Relaxed point defects in RePt2 (Immm)

Each is one defect in a periodic cell, named by the atoms that it adds and removes. Nearby atoms may have rearranged, and its site needn't be the most stable one. Unless it was free, the lattice is the bulk crystal's, which may come from another functional.

One Pt vacancy (Pt31Re16), relaxed in r2SCAN:
47
Lattice="-5.5052 7.8868 0 -5.5052 -7.8868 0 5.5052 0 8.2076" pbc="T T T"
Re -5.505 -3.949 0.009
Re -2.753 -3.943 0.008
Re -8.271 0 0.019
Re -5.505 0 0.01
Re -2.74 0 0.019
Re -5.505 3.949 0.009
Re -2.753 3.943 0.008
Pt -4.158 -5.974 1.373
Pt -6.898 -1.961 1.355
Pt -4.112 -1.961 1.355
Pt -1.347 -1.913 1.373
Pt -1.347 1.913 1.373
Pt -6.898 1.961 1.355
Pt -4.112 1.961 1.355
Pt -4.158 5.974 1.373
Pt -5.505 -3.952 2.752
Pt -2.753 -3.943 2.764
Pt -8.373 0 2.798
Pt -5.505 0 2.752
Pt -2.638 0 2.798
Pt -2.753 3.943 2.764
Pt -5.505 3.952 2.752
Re -6.8 -1.968 4.1
Re -4.21 -1.968 4.1
Re -1.234 -1.927 4.079
Re 1.234 -1.927 4.079
Re -1.234 1.927 4.079
Re 1.234 1.927 4.079
Re -6.8 1.968 4.1
Re -4.21 1.968 4.1
Pt -2.753 -3.943 5.412
Pt -2.749 0 5.432
Pt 0 0 5.407
Pt 2.749 0 5.432
Pt -2.753 3.943 5.412
Pt 0 -3.967 5.458
Pt -5.505 0 5.466
Pt 0 3.967 5.458
Pt -1.392 -5.901 6.887
Pt -4.113 -1.986 6.887
Pt -1.374 -1.975 6.879
Pt 1.374 -1.975 6.879
Pt -4.113 1.986 6.887
Pt -1.374 1.975 6.879
Pt 1.374 1.975 6.879
Pt -1.392 5.901 6.887
Re -5.505 0 8.188
